Relaxed structures: P63/mmc MoS2(0001) on F-43m GaAs(110)

10 cells of MoS2(0001) on 4 of GaAs(110), with [1-100] along [001]; the film is strained by +2.7% and +0.7% in the plane and −0.3% along its normal. The learned potential PET-MAD placed the film on the substrate, for up to three pairs of terminations. DFT then relaxed up to 6 Å on each side of the interface, with the rest of the substrate held and the rest of the film rigid, and the same atoms of each slab alone.

The strained slab of P63/mmc MoS2(0001) alone (40 Mo and 80 S atoms), relaxed in r2SCAN+rVV10:
120
Lattice="0 5.6497 0 -15.9798 0 0 0 0 34.56" pbc="T T F"
S -13.18 2.608 6.507
S -9.984 2.608 6.507
S -6.788 2.608 6.507
S -3.592 2.607 6.507
S -0.396 2.607 6.507
S -14.778 5.432 6.507
S -11.582 5.432 6.507
S -8.386 5.432 6.507
S -5.19 5.432 6.507
S -1.994 5.432 6.507
Mo -14.777 1.661 8.044
Mo -11.582 1.661 8.044
Mo -8.386 1.661 8.044
Mo -5.19 1.661 8.044
Mo -1.994 1.661 8.044
Mo -13.18 4.486 8.044
Mo -9.984 4.486 8.044
Mo -6.787 4.486 8.044
Mo -3.592 4.486 8.044
Mo -0.396 4.486 8.044
S -13.18 2.608 9.582
S -9.984 2.608 9.582
S -6.788 2.608 9.582
S -3.592 2.608 9.582
S -0.396 2.608 9.582
S -14.778 5.433 9.582
S -11.582 5.433 9.582
S -8.386 5.433 9.582
S -5.19 5.433 9.582
S -1.994 5.433 9.582
S -14.778 1.659 12.65
S -11.582 1.659 12.65
S -8.386 1.659 12.65
S -5.19 1.659 12.65
S -1.994 1.659 12.65
S -13.18 4.484 12.65
S -9.984 4.484 12.65
S -6.788 4.484 12.65
S -3.592 4.484 12.65
S -0.396 4.484 12.65
Mo -13.18 2.606 14.192
Mo -9.984 2.606 14.192
Mo -6.788 2.606 14.192
Mo -3.592 2.606 14.192
Mo -0.396 2.606 14.192
Mo -14.778 5.431 14.192
Mo -11.582 5.431 14.192
Mo -8.386 5.431 14.192
Mo -5.19 5.431 14.192
Mo -1.994 5.431 14.192
S -14.778 1.659 15.734
S -11.582 1.659 15.734
S -8.386 1.659 15.734
S -5.19 1.659 15.734
S -1.994 1.659 15.734
S -13.18 4.484 15.734
S -9.984 4.484 15.734
S -6.788 4.484 15.734
S -3.592 4.484 15.734
S -0.396 4.484 15.734
S -13.178 2.606 18.826
S -9.982 2.606 18.826
S -6.786 2.606 18.826
S -3.59 2.606 18.826
S -0.394 2.606 18.826
S -14.776 5.431 18.826
S -11.58 5.431 18.826
S -8.384 5.431 18.826
S -5.188 5.431 18.826
S -1.992 5.431 18.826
Mo -14.776 1.66 20.368
Mo -11.58 1.66 20.368
Mo -8.384 1.66 20.368
Mo -5.188 1.66 20.368
Mo -1.992 1.66 20.368
Mo -13.178 4.484 20.368
Mo -9.982 4.484 20.368
Mo -6.786 4.484 20.368
Mo -3.59 4.484 20.368
Mo -0.394 4.484 20.368
S -13.178 2.606 21.911
S -9.982 2.606 21.911
S -6.786 2.606 21.911
S -3.59 2.606 21.911
S -0.394 2.606 21.911
S -14.776 5.431 21.911
S -11.58 5.431 21.911
S -8.384 5.431 21.911
S -5.188 5.431 21.911
S -1.992 5.431 21.911
S -14.778 1.665 24.955
S -11.582 1.665 24.955
S -8.386 1.665 24.955
S -5.19 1.665 24.955
S -1.994 1.665 24.955
S -13.18 4.49 24.955
S -9.984 4.49 24.955
S -6.788 4.49 24.955
S -3.592 4.49 24.955
S -0.396 4.49 24.955
Mo -13.18 2.611 26.498
Mo -9.984 2.611 26.498
Mo -6.788 2.611 26.498
Mo -3.592 2.611 26.498
Mo -0.396 2.611 26.498
Mo -14.778 5.436 26.498
Mo -11.582 5.436 26.498
Mo -8.386 5.436 26.498
Mo -5.19 5.436 26.498
Mo -1.994 5.436 26.498
S -14.777 1.664 28.039
S -11.581 1.664 28.039
S -8.385 1.664 28.039
S -5.189 1.664 28.039
S -1.993 1.664 28.039
S -13.179 4.489 28.039
S -9.983 4.489 28.039
S -6.787 4.489 28.039
S -3.591 4.489 28.039
S -0.396 4.489 28.039
